Relaxed structures from a DFT study of these cases:
- the reaction AcOH → OAc* + H* (by O-H scission; AcOH = acetic acid) on a disordered RuO2 layer on Ru(0001), with 3.8 OH per nm² (a model of ruthenium's native oxide)
- the reaction OH* + AcOH → OAc* + H2O (AcOH = acetic acid) on a disordered RuO2 layer on Ru(0001), with 3.8 OH per nm² (a model of ruthenium's native oxide)
- acetic acid adsorbed on a disordered RuO2 layer on Ru(0001), with 3.8 OH per nm² (a model of ruthenium's native oxide)

They can include metastable forms and reference structures, such as a clean host or a free molecule. Learned potentials proposed many of the starting structures, and made any amorphous part.

A slab (H6O35Ru91, net moment 3.8 μB), relaxed in r2SCAN+rVV10 with the first 25 atoms held:
132
Lattice="13.485 0 0 -6.7425 11.6784 0 0 0 27.5" pbc="T T F"
Ru 1.348 0.779 6
Ru 4.045 0.779 6
Ru 6.742 0.779 6
Ru 9.439 0.779 6
Ru 12.136 0.779 6
Ru 0 3.114 6
Ru 2.697 3.114 6
Ru 5.394 3.114 6
Ru 8.091 3.114 6
Ru 10.788 3.114 6
Ru -1.349 5.45 6
Ru 1.348 5.45 6
Ru 4.045 5.45 6
Ru 6.742 5.45 6
Ru 9.439 5.45 6
Ru -2.697 7.786 6
Ru 0 7.786 6
Ru 2.697 7.786 6
Ru 5.394 7.786 6
Ru 8.091 7.786 6
Ru -4.046 10.121 6
Ru -1.349 10.121 6
Ru 1.348 10.121 6
Ru 4.045 10.121 6
Ru 6.742 10.121 6
Ru 5.387 1.56 8.03
Ru 1.338 3.899 8.026
Ru 4.035 3.902 8.041
Ru 9.433 3.879 8.014
Ru -2.68 6.225 8.022
Ru -0.017 6.244 8.035
Ru -4.043 8.545 8.04
Ru -1.345 8.57 8.05
Ru 1.354 8.567 8.036
Ru 6.744 8.558 8.016
Ru -5.373 10.916 8.038
Ru -2.701 10.889 8.039
Ru 0.006 1.538 8.068
Ru 8.098 1.547 8.066
Ru 10.782 1.544 8.072
Ru 2.667 1.565 8.072
Ru -1.359 3.895 8.057
Ru 6.745 3.881 8.061
Ru 2.731 6.236 8.053
Ru 5.411 6.208 8.074
Ru 8.074 6.236 8.054
Ru 4.073 8.59 8.067
Ru -0.001 10.893 8.06
Ru 2.714 10.888 8.103
Ru 5.393 10.913 8.069
Ru 9.44 5.42 10.034
Ru 1.346 5.528 10.029
Ru 6.684 0.755 10.113
Ru 4.034 0.872 10.102
Ru 5.386 3.087 10.107
Ru 8.094 3.058 10.113
Ru 10.742 3.093 10.057
Ru -0.031 3.188 10.075
Ru 2.603 3.169 10.136
Ru 6.775 5.359 10.147
Ru -2.687 7.738 10.086
Ru 5.431 7.696 10.144
Ru -0.014 7.797 10.114
Ru 2.777 7.792 10.101
Ru 8.167 7.78 10.126
Ru 1.251 10.029 10.148
Ru -3.992 10.065 10.104
Ru 6.825 10.254 10.063
Ru 1.31 0.83 10.218
Ru 12.167 0.811 10.182
Ru 9.433 0.851 10.201
Ru -1.302 5.44 10.168
Ru 4.103 5.455 10.16
Ru -1.3 10.126 10.158
Ru 4.257 10.05 10.284
O 2.612 10.769 11.384
O -0.588 4.278 11.768
O -2.717 9.89 11.818
O 6.574 0.576 12.037
O 3.988 1.312 11.978
O 8.876 2.188 11.951
O 9.506 5.12 11.952
O 1.194 6.093 11.997
O 5.701 7.388 12.044
O 2.243 3.473 12.103
O 8.461 7.659 12.122
O 2.993 7.962 12.073
O 11.893 1.109 12.203
Ru 6.825 8.925 12.242
O 5.082 9.957 12.235
O 1.295 1.016 12.252
Ru 4.114 3.272 12.344
O 6.885 4.799 12.286
Ru -3.916 11.508 12.345
O 4.16 5.29 12.4
Ru 6.524 11.359 12.379
Ru 6.851 2.476 12.458
Ru -2.989 8.044 12.629
Ru -2.149 5.512 12.708
Ru -0.27 7.497 12.678
Ru 1.695 9.374 12.667
Ru -0.801 10.446 12.787
O -5.399 10.261 12.909
Ru 0.862 4.555 13.151
O 10.996 3.68 13.299
Ru 8.253 5.87 13.253
Ru 2.67 6.452 13.253
Ru 5.793 5.987 13.485
O 5.333 2.749 13.56
O -1.426 8.709 13.588
Ru 12.064 2.099 13.814
Ru 9.312 2.794 13.772
O -0.539 5.835 13.786
O -3.388 6.547 13.816
O 1.306 7.833 13.821
O 0.771 10.566 13.793
O -2.446 11.259 13.859
O 0.117 3.022 14.029
H 4.539 0.474 14.149
H 7.74 0.779 14.124
O 7.645 1.749 14.231
O 8.436 4.298 14.342
O 7.139 7.055 14.316
O 12.902 0.3 14.384
O 4.283 6.989 14.422
O 2.276 4.913 14.598
H 5.492 11.432 14.82
O 10.543 1.93 14.886
H 6.389 4.178 15.023
O 5.668 4.826 14.987
H 4.228 6.597 15.306
H 1.849 5.23 15.405

A slab (C2H10O37Ru91, net moment 3.2 μB), relaxed in r2SCAN+rVV10 with the first 25 atoms held:
140
Lattice="13.485 0 0 -6.7425 11.6784 0 0 0 27.5" pbc="T T F"
Ru 1.348 0.779 6
Ru 4.045 0.779 6
Ru 6.742 0.779 6
Ru 9.44 0.779 6
Ru 12.136 0.779 6
Ru 0 3.114 6
Ru 2.697 3.114 6
Ru 5.394 3.114 6
Ru 8.091 3.114 6
Ru 10.788 3.114 6
Ru -1.348 5.45 6
Ru 1.348 5.45 6
Ru 4.045 5.45 6
Ru 6.742 5.45 6
Ru 9.44 5.45 6
Ru -2.697 7.786 6
Ru 0 7.786 6
Ru 2.697 7.786 6
Ru 5.394 7.786 6
Ru 8.091 7.786 6
Ru -4.045 10.121 6
Ru -1.348 10.121 6
Ru 1.348 10.121 6
Ru 4.045 10.121 6
Ru 6.742 10.121 6
Ru 5.385 1.561 8.031
Ru 1.337 3.899 8.026
Ru 4.034 3.901 8.039
Ru 9.432 3.878 8.014
Ru -2.68 6.225 8.022
Ru -0.019 6.243 8.033
Ru -4.044 8.543 8.04
Ru -1.348 8.567 8.047
Ru 1.355 8.571 8.044
Ru 6.743 8.558 8.017
Ru -5.372 10.919 8.034
Ru -2.7 10.891 8.033
Ru 0.004 1.539 8.068
Ru 8.098 1.549 8.066
Ru 10.782 1.544 8.076
Ru 2.667 1.567 8.074
Ru -1.36 3.897 8.058
Ru 6.745 3.881 8.061
Ru 2.73 6.238 8.053
Ru 5.411 6.208 8.073
Ru 8.074 6.237 8.054
Ru 4.071 8.589 8.067
Ru 0.005 10.893 8.064
Ru 2.714 10.888 8.1
Ru 5.394 10.913 8.065
Ru 9.437 5.418 10.033
Ru 1.344 5.531 10.03
Ru 6.683 0.754 10.111
Ru 4.034 0.869 10.1
Ru 5.384 3.09 10.106
Ru 8.095 3.058 10.115
Ru 10.743 3.094 10.06
Ru -0.035 3.19 10.076
Ru 2.601 3.171 10.139
Ru 6.772 5.357 10.146
Ru -2.692 7.737 10.087
Ru 5.428 7.694 10.141
Ru -0.015 7.799 10.112
Ru 2.774 7.794 10.106
Ru 8.166 7.78 10.125
Ru -3.983 10.062 10.097
Ru -1.305 10.131 10.141
Ru 6.831 10.254 10.057
Ru 1.31 0.839 10.218
Ru 9.431 0.849 10.201
Ru 12.165 0.808 10.186
Ru -1.304 5.441 10.169
Ru 4.102 5.454 10.158
Ru 1.248 10.022 10.174
Ru 4.261 10.05 10.281
O 2.615 10.779 11.387
O -0.59 4.282 11.773
O -2.748 9.877 11.822
O 9.492 5.118 11.95
O 6.571 0.56 12.03
O 3.983 1.315 11.975
O 8.862 2.17 11.951
O 1.182 6.111 11.995
O 5.694 7.39 12.042
O 2.232 3.484 12.106
O 8.452 7.643 12.125
O 2.966 7.972 12.072
O 11.897 1.089 12.211
Ru 6.832 8.92 12.235
O 5.104 9.946 12.196
O 1.295 1.023 12.254
Ru 4.103 3.281 12.343
O 6.874 4.797 12.281
Ru -3.917 11.51 12.338
O 4.148 5.299 12.395
Ru 6.529 11.347 12.371
Ru 6.841 2.46 12.455
Ru -3.012 8.03 12.63
Ru -2.155 5.504 12.71
Ru -0.285 7.523 12.669
Ru 1.723 9.439 12.747
Ru -0.846 10.42 12.759
O -5.39 10.253 12.914
Ru 0.858 4.569 13.149
Ru 2.66 6.457 13.246
O 10.973 3.671 13.271
Ru 8.242 5.86 13.254
Ru 5.784 5.985 13.481
O 5.322 2.74 13.555
O -1.458 8.704 13.596
Ru 12.067 2.113 13.8
Ru 9.302 2.777 13.768
O -0.55 5.848 13.782
O -3.4 6.532 13.822
O 0.655 10.573 13.842
O 1.27 7.853 13.856
O -2.455 11.268 13.862
H 4.558 0.488 14.11
H 7.713 0.762 14.13
O 0.122 3.04 14.057
O 7.636 1.734 14.232
O 3.225 9.953 14.174
O 8.424 4.283 14.333
O 7.13 7.048 14.321
O 12.976 0.344 14.386
O 4.275 6.971 14.444
O 2.286 4.905 14.59
H 0.356 0.555 14.765
O 10.561 1.938 14.877
H 6.35 4.149 15.004
O 5.654 4.824 14.987
H 4.213 6.504 15.291
H 1.732 8.515 15.278
H 1.861 5.212 15.402
C 3.274 9.612 15.366
H 4.816 10.977 15.864
O 2.384 8.854 15.954
H 5.186 9.273 16.119
C 4.408 10.036 16.223
H 4.105 10.084 17.266

A slab (C2H10O37Ru91, net moment 3.8 μB), relaxed in r2SCAN+rVV10 with the first 25 atoms held:
140
Lattice="13.485 0 0 -6.7425 11.6784 0 0 0 27.5" pbc="T T F"
Ru 1.348 0.779 6
Ru 4.045 0.779 6
Ru 6.742 0.779 6
Ru 9.44 0.779 6
Ru 12.136 0.779 6
Ru 0 3.114 6
Ru 2.697 3.114 6
Ru 5.394 3.114 6
Ru 8.091 3.114 6
Ru 10.788 3.114 6
Ru -1.348 5.45 6
Ru 1.348 5.45 6
Ru 4.045 5.45 6
Ru 6.742 5.45 6
Ru 9.44 5.45 6
Ru -2.697 7.786 6
Ru 0 7.786 6
Ru 2.697 7.786 6
Ru 5.394 7.786 6
Ru 8.091 7.786 6
Ru -4.045 10.121 6
Ru -1.348 10.121 6
Ru 1.348 10.121 6
Ru 4.045 10.121 6
Ru 6.742 10.121 6
Ru 5.384 1.561 8.031
Ru 1.337 3.898 8.027
Ru 4.035 3.903 8.04
Ru 9.432 3.88 8.013
Ru -2.68 6.225 8.021
Ru -0.019 6.241 8.032
Ru -4.041 8.546 8.038
Ru -1.347 8.567 8.046
Ru 1.354 8.57 8.042
Ru 6.742 8.561 8.016
Ru -5.381 10.915 8.041
Ru -2.704 10.892 8.036
Ru 0.008 1.54 8.07
Ru 8.099 1.548 8.063
Ru 10.781 1.544 8.075
Ru 2.667 1.563 8.071
Ru -1.36 3.897 8.058
Ru 6.744 3.883 8.061
Ru 2.729 6.236 8.053
Ru 5.409 6.211 8.075
Ru 8.073 6.237 8.052
Ru 4.072 8.59 8.064
Ru 0.003 10.892 8.062
Ru 2.713 10.888 8.115
Ru 5.395 10.913 8.066
Ru 9.44 5.422 10.034
Ru 1.345 5.527 10.028
Ru 6.684 0.755 10.108
Ru 4.033 0.874 10.108
Ru 5.39 3.09 10.105
Ru 8.089 3.059 10.111
Ru 10.74 3.095 10.059
Ru -0.033 3.189 10.076
Ru 2.603 3.166 10.134
Ru 6.774 5.365 10.146
Ru -2.688 7.74 10.084
Ru 5.436 7.711 10.136
Ru -0.014 7.797 10.11
Ru 2.777 7.791 10.101
Ru 8.169 7.784 10.116
Ru -3.999 10.072 10.099
Ru -1.31 10.124 10.146
Ru 6.815 10.228 10.07
Ru 1.309 0.821 10.228
Ru 12.167 0.818 10.176
Ru 9.43 0.859 10.201
Ru -1.302 5.441 10.173
Ru 4.104 5.462 10.162
Ru 1.235 10.019 10.178
Ru 4.215 10.065 10.244
O 2.61 10.793 11.369
O -0.586 4.289 11.773
O -2.709 9.88 11.818
O 6.582 0.584 12.029
O 4.003 1.334 11.978
O 8.884 2.193 11.951
O 9.518 5.12 11.951
O 1.201 6.11 11.994
O 5.74 7.413 12.043
O 2.246 3.493 12.101
O 8.49 7.678 12.11
O 2.983 7.984 12.063
O 11.948 1.138 12.196
O 1.337 1.029 12.265
Ru 4.119 3.295 12.336
O 6.89 4.807 12.282
Ru 6.893 8.919 12.283
O 5.107 9.99 12.275
O 4.167 5.313 12.393
Ru 6.598 11.413 12.398
Ru -3.877 11.508 12.351
Ru 6.855 2.486 12.456
Ru -2.981 8.039 12.632
Ru -2.136 5.511 12.716
Ru -0.259 7.529 12.667
Ru -0.819 10.432 12.749
Ru 1.711 9.423 12.767
O -5.342 10.277 12.947
Ru 0.867 4.574 13.15
H 4.432 9.935 13.071
Ru 8.264 5.871 13.248
Ru 2.675 6.471 13.248
O 11.005 3.687 13.323
Ru 5.801 6.003 13.477
O 5.338 2.771 13.555
O -1.423 8.714 13.594
Ru 12.083 2.101 13.827
Ru 9.321 2.792 13.774
O -0.53 5.856 13.785
O -3.381 6.544 13.821
O 1.294 7.849 13.845
O 0.678 10.6 13.839
O -2.425 11.271 13.857
O 0.122 3.046 14.038
O 3.335 9.963 13.972
H 4.576 0.488 14.127
H 7.726 0.779 14.112
O 7.649 1.751 14.226
O 12.945 0.334 14.342
O 8.438 4.298 14.337
O 7.153 7.077 14.296
O 4.292 7.002 14.421
O 2.292 4.921 14.587
H 5.606 11.387 14.846
O 10.543 1.914 14.88
H 6.408 4.207 15.027
O 5.679 4.848 14.983
H 4.248 6.597 15.3
C 3.558 10.02 15.27
H 1.87 5.226 15.402
O 4.653 10.384 15.683
H 1.907 8.778 15.853
C 2.442 9.663 16.197
H 1.72 10.482 16.2
H 2.836 9.53 17.2

A slab (C2H10O37Ru91, net moment 4 μB), relaxed in r2SCAN+rVV10 with the first 25 atoms held:
140
Lattice="13.485 0 0 -6.7425 11.6784 0 0 0 27.5" pbc="T T F"
Ru 1.348 0.779 6
Ru 4.045 0.779 6
Ru 6.742 0.779 6
Ru 9.44 0.779 6
Ru 12.136 0.779 6
Ru 0 3.114 6
Ru 2.697 3.114 6
Ru 5.394 3.114 6
Ru 8.091 3.114 6
Ru 10.788 3.114 6
Ru -1.348 5.45 6
Ru 1.348 5.45 6
Ru 4.045 5.45 6
Ru 6.742 5.45 6
Ru 9.44 5.45 6
Ru -2.697 7.786 6
Ru 0 7.786 6
Ru 2.697 7.786 6
Ru 5.394 7.786 6
Ru 8.091 7.786 6
Ru -4.045 10.121 6
Ru -1.348 10.121 6
Ru 1.348 10.121 6
Ru 4.045 10.121 6
Ru 6.742 10.121 6
Ru 5.389 1.562 8.028
Ru 1.343 3.898 8.03
Ru 9.421 3.869 8.026
Ru -2.676 6.225 8.02
Ru -0.021 6.242 8.035
Ru 2.724 6.237 8.047
Ru 8.084 6.244 8.028
Ru -4.043 8.547 8.042
Ru -1.35 8.568 8.047
Ru 1.351 8.567 8.037
Ru 6.746 8.555 8.017
Ru -5.372 10.918 8.033
Ru -2.706 10.891 8.038
Ru 0.012 1.538 8.069
Ru 10.774 1.539 8.077
Ru 2.67 1.565 8.073
Ru 8.1 1.553 8.087
Ru -1.359 3.894 8.059
Ru 4.045 3.897 8.055
Ru 6.751 3.866 8.052
Ru 5.396 6.223 8.056
Ru 4.072 8.594 8.07
Ru -0.004 10.896 8.062
Ru 2.712 10.885 8.099
Ru 5.389 10.914 8.064
Ru 9.436 5.422 10.011
Ru 1.34 5.525 10.026
Ru 6.822 10.246 10.044
Ru 6.675 0.751 10.114
Ru 4.042 0.872 10.111
Ru 5.39 3.085 10.118
Ru 10.743 3.089 10.063
Ru -0.027 3.187 10.077
Ru 2.616 3.172 10.141
Ru 6.763 5.411 10.071
Ru 4.085 5.465 10.146
Ru -2.698 7.727 10.088
Ru -0.023 7.796 10.112
Ru 2.769 7.792 10.099
Ru 8.158 7.778 10.126
Ru 1.245 10.026 10.145
Ru -3.984 10.057 10.107
Ru -1.305 10.125 10.15
Ru 1.31 0.829 10.236
Ru 12.171 0.814 10.159
Ru 9.431 0.854 10.238
Ru 8.112 3.025 10.202
Ru -1.31 5.438 10.178
Ru 5.416 7.705 10.153
Ru 4.247 10.069 10.279
O 2.596 10.749 11.393
O -0.625 4.229 11.789
O -2.76 9.827 11.834
O 9.493 5.08 11.907
O 6.526 0.541 12.034
O 4.017 1.32 11.99
O 8.97 2.109 11.963
O 6.717 5.145 12.03
O 1.152 6.06 11.987
O 2.274 3.451 12.102
O 5.593 7.497 12.094
O 2.95 7.926 12.082
O 11.976 1.178 12.175
O 8.423 7.65 12.159
Ru 6.815 8.97 12.236
O 5.096 10.034 12.22
O 1.344 1.044 12.259
Ru 6.57 11.404 12.342
Ru -3.884 11.51 12.346
Ru 4.154 3.257 12.372
O 4.095 5.296 12.359
Ru 7.03 2.319 12.688
Ru -2.183 5.46 12.717
Ru -0.32 7.46 12.674
Ru -3.031 7.975 12.652
Ru 1.662 9.34 12.661
Ru -0.836 10.389 12.764
O -5.376 10.268 12.885
Ru 8.151 5.83 13.136
Ru 0.848 4.52 13.153
Ru 2.608 6.417 13.255
Ru 5.699 6.083 13.406
O 10.989 3.697 13.478
O 5.404 2.687 13.625
O -1.467 8.66 13.605
O 7.972 3.908 13.665
O -0.563 5.801 13.785
O -3.461 6.442 13.815
O 1.246 7.813 13.824
O 0.741 10.537 13.776
Ru 12.069 2.051 13.858
O -2.434 11.244 13.86
Ru 9.439 2.722 14.047
H 4.586 0.46 14.119
O 0.128 2.983 14.063
H 7.938 0.573 14.289
O 13.011 0.279 14.352
O 7.817 1.542 14.395
O 7.178 6.857 14.397
O 4.198 6.99 14.447
O 2.267 4.866 14.6
H 5.514 3.859 14.705
H 5.6 11.42 14.798
O 10.723 1.455 14.89
O 5.645 4.78 15.04
H 4.143 6.546 15.306
H 1.826 5.168 15.405
H 6.52 4.733 15.531
O 9.702 3.52 15.845
O 7.755 4.503 16.465
C 8.956 4.295 16.581
H -3.342 5.902 17.251
C 9.753 4.97 17.668
H 10.596 4.36 17.983
H 9.103 5.211 18.505

A slab (C2H10O37Ru91, net moment 2.5 μB), relaxed in r2SCAN+rVV10 with the first 25 atoms held:
140
Lattice="13.485 0 0 -6.7425 11.6784 0 0 0 27.5" pbc="T T F"
Ru 1.348 0.779 6
Ru 4.045 0.779 6
Ru 6.742 0.779 6
Ru 9.44 0.779 6
Ru 12.136 0.779 6
Ru 0 3.114 6
Ru 2.697 3.114 6
Ru 5.394 3.114 6
Ru 8.091 3.114 6
Ru 10.788 3.114 6
Ru -1.348 5.45 6
Ru 1.348 5.45 6
Ru 4.045 5.45 6
Ru 6.742 5.45 6
Ru 9.44 5.45 6
Ru -2.697 7.786 6
Ru 0 7.786 6
Ru 2.697 7.786 6
Ru 5.394 7.786 6
Ru 8.091 7.786 6
Ru -4.045 10.121 6
Ru -1.348 10.121 6
Ru 1.348 10.121 6
Ru 4.045 10.121 6
Ru 6.742 10.121 6
Ru 5.387 1.56 8.03
Ru 1.338 3.899 8.025
Ru 4.036 3.902 8.04
Ru 9.433 3.88 8.014
Ru -2.681 6.225 8.023
Ru -0.019 6.245 8.034
Ru 2.729 6.235 8.05
Ru -4.044 8.544 8.041
Ru 1.352 8.568 8.035
Ru 6.744 8.558 8.018
Ru -5.374 10.916 8.039
Ru -2.701 10.888 8.039
Ru 0.005 1.539 8.068
Ru 8.098 1.548 8.066
Ru 10.782 1.544 8.072
Ru 2.667 1.565 8.071
Ru -1.359 3.895 8.058
Ru 6.745 3.882 8.062
Ru 5.412 6.209 8.075
Ru 8.073 6.236 8.055
Ru -1.347 8.57 8.05
Ru 4.075 8.59 8.066
Ru -0.001 10.894 8.06
Ru 2.714 10.887 8.102
Ru 5.394 10.914 8.069
Ru 9.437 5.42 10.036
Ru 1.344 5.527 10.027
Ru 6.683 0.754 10.114
Ru 4.035 0.87 10.1
Ru 5.383 3.088 10.107
Ru 8.099 3.061 10.114
Ru 10.742 3.092 10.057
Ru -0.031 3.189 10.077
Ru 2.604 3.171 10.132
Ru -2.689 7.738 10.089
Ru -0.017 7.798 10.112
Ru 2.774 7.794 10.092
Ru 8.165 7.78 10.131
Ru 1.25 10.028 10.148
Ru -3.993 10.064 10.105
Ru 6.824 10.253 10.063
Ru 1.311 0.831 10.216
Ru 9.433 0.85 10.199
Ru 12.168 0.811 10.182
Ru -1.301 5.439 10.168
Ru 6.774 5.357 10.151
Ru 4.103 5.455 10.158
Ru 5.429 7.694 10.151
Ru -1.3 10.126 10.158
Ru 4.256 10.052 10.281
O 2.611 10.771 11.384
O -0.59 4.282 11.771
O -2.718 9.889 11.818
O 8.874 2.187 11.946
O 6.571 0.569 12.036
O 3.987 1.314 11.974
O 9.499 5.123 11.954
O 1.191 6.097 11.99
O 2.245 3.477 12.101
O 5.703 7.38 12.059
O 8.445 7.655 12.133
O 2.989 7.979 12.057
O 1.294 1.019 12.25
O 11.894 1.116 12.204
Ru 6.818 8.931 12.243
O 5.078 9.962 12.232
Ru 4.115 3.269 12.342
O 6.882 4.793 12.294
Ru -3.916 11.509 12.346
O 4.166 5.292 12.381
Ru 6.521 11.364 12.38
Ru 6.856 2.464 12.459
Ru -2.999 8.044 12.632
Ru -2.152 5.512 12.71
Ru -0.268 7.505 12.677
Ru 1.694 9.38 12.67
Ru -0.803 10.442 12.786
O -5.401 10.262 12.904
Ru 0.87 4.565 13.151
Ru 2.684 6.455 13.23
O 10.995 3.682 13.297
Ru 8.248 5.861 13.266
Ru 5.787 5.998 13.492
O 5.323 2.714 13.583
O -1.433 8.706 13.589
Ru 12.071 2.107 13.814
Ru 9.318 2.786 13.771
O -0.54 5.844 13.778
O -3.39 6.546 13.82
O 1.316 7.831 13.811
O 0.766 10.566 13.799
O -2.443 11.267 13.856
O 0.12 3.036 14.041
H 4.551 0.487 14.124
H 7.747 0.763 14.118
O 7.655 1.734 14.223
O 8.451 4.286 14.334
O 12.913 0.308 14.385
O 4.272 7.017 14.365
O 7.149 7.011 14.362
O 2.339 4.892 14.538
H 5.802 3.88 14.779
H 5.502 11.443 14.823
O 10.556 1.929 14.889
O 5.711 4.817 15.025
H 4.088 6.727 15.302
H 2.08 5.231 15.409
H 5.41 5.073 16.498
O 3.415 6.312 16.758
O 5.179 5.14 17.492
C 4.048 5.77 17.666
C 3.571 5.772 19.084
H 2.69 6.398 19.186
H 3.339 4.749 19.384
H 4.369 6.122 19.739

A slab (C2H10O37Ru91, net moment 4.3 μB), relaxed in r2SCAN+rVV10 with the first 25 atoms held:
140
Lattice="13.485 0 0 -6.7425 11.6784 0 0 0 27.5" pbc="T T F"
Ru 1.348 0.779 6
Ru 4.045 0.779 6
Ru 6.742 0.779 6
Ru 9.44 0.779 6
Ru 12.136 0.779 6
Ru 0 3.114 6
Ru 2.697 3.114 6
Ru 5.394 3.114 6
Ru 8.091 3.114 6
Ru 10.788 3.114 6
Ru -1.348 5.45 6
Ru 1.348 5.45 6
Ru 4.045 5.45 6
Ru 6.742 5.45 6
Ru 9.44 5.45 6
Ru -2.697 7.786 6
Ru 0 7.786 6
Ru 2.697 7.786 6
Ru 5.394 7.786 6
Ru 8.091 7.786 6
Ru -4.045 10.121 6
Ru -1.348 10.121 6
Ru 1.348 10.121 6
Ru 4.045 10.121 6
Ru 6.742 10.121 6
Ru 0.007 1.549 8.044
Ru 2.674 1.571 8.037
Ru 5.394 1.561 8.037
Ru 1.336 3.898 8.026
Ru 4.032 3.897 8.043
Ru 6.732 3.888 8.043
Ru 9.436 3.871 8.031
Ru -2.682 6.226 8.018
Ru -0.013 6.248 8.03
Ru -4.038 8.552 8.045
Ru -1.339 8.566 8.048
Ru 1.358 8.565 8.037
Ru 6.749 8.56 8.032
Ru -2.695 10.884 8.045
Ru 8.095 1.542 8.061
Ru 10.774 1.544 8.095
Ru -1.368 3.888 8.058
Ru 2.735 6.237 8.055
Ru 5.41 6.212 8.079
Ru 8.073 6.232 8.052
Ru 4.075 8.593 8.071
Ru -5.382 10.907 8.052
Ru 0 10.891 8.063
Ru 2.721 10.887 8.109
Ru 5.394 10.908 8.072
Ru 9.436 5.421 10.025
Ru 1.352 5.519 10.022
Ru 1.363 0.723 10.123
Ru 6.676 0.747 10.126
Ru 4.007 0.858 10.06
Ru 12.19 0.855 10.149
Ru 8.1 3.045 10.099
Ru 5.371 3.077 10.118
Ru 10.759 3.092 10.11
Ru -0.03 3.176 10.068
Ru 2.595 3.151 10.121
Ru 6.769 5.35 10.144
Ru -1.305 5.438 10.146
Ru -2.669 7.731 10.085
Ru 8.195 7.738 10.128
Ru -0.005 7.794 10.119
Ru 2.788 7.791 10.114
Ru -4.016 10.125 10.123
Ru 6.81 10.262 10.09
Ru 9.412 0.845 10.21
Ru 4.094 5.424 10.161
Ru 5.414 7.686 10.156
Ru 1.263 10.023 10.156
Ru -1.301 10.096 10.161
Ru 4.259 10.07 10.28
O 2.627 10.741 11.426
O -0.569 4.288 11.74
O -2.707 9.857 11.803
O 8.66 2.253 11.878
O 9.492 5.112 11.926
O 3.904 1.187 11.967
O 1.202 6.044 11.994
O 5.673 7.373 12.05
O 6.52 0.534 12.053
O 12.464 1.147 12.137
O 2.211 3.362 12.108
O 8.513 7.554 12.099
O 3.016 7.899 12.099
O 5.318 10.087 12.146
Ru 6.924 8.814 12.214
O 6.854 4.744 12.263
Ru 4.091 3.125 12.379
O 4.15 5.177 12.405
Ru 6.751 2.416 12.493
Ru 6.91 11.329 12.46
Ru -3.993 11.385 12.485
Ru -2.976 7.982 12.63
Ru -2.153 5.447 12.678
Ru -0.266 7.453 12.676
Ru 1.704 9.305 12.67
H 10.27 0.363 12.752
O 10.945 3.4 12.797
Ru -0.799 10.395 12.782
Ru 0.849 4.496 13.13
O -5.26 9.943 13.137
Ru 8.241 5.798 13.229
O 1.483 0.776 13.31
Ru 2.665 6.365 13.256
Ru 5.774 5.923 13.467
O 10.288 0.768 13.635
O -1.422 8.658 13.597
O 5.263 2.62 13.653
Ru 11.911 2.03 13.826
Ru 9.424 2.636 13.805
O -0.561 5.786 13.754
O -3.388 6.473 13.804
O 1.308 7.766 13.824
O 0.772 10.501 13.783
O -2.368 11.22 13.884
H 4.614 0.453 14.118
O -0.031 3.079 14.065
H 7.795 0.769 14.219
O 8.509 4.221 14.214
O 7.698 1.739 14.307
O 7.142 7.002 14.275
O 4.268 6.892 14.437
O 2.261 4.814 14.598
O 12.751 0.458 14.961
H 6.455 4.142 15.008
O 5.701 4.753 14.965
O 10.682 2.621 15.196
H 0.582 2.338 15.313
H 4.218 6.477 15.311
H 1.831 5.152 15.395
C 0.237 0.538 15.748
H -5.195 10.597 15.779
O 0.867 1.643 15.993
C -5.989 10.999 16.417
H 6.714 10.249 16.502
H -5.557 11.244 17.384
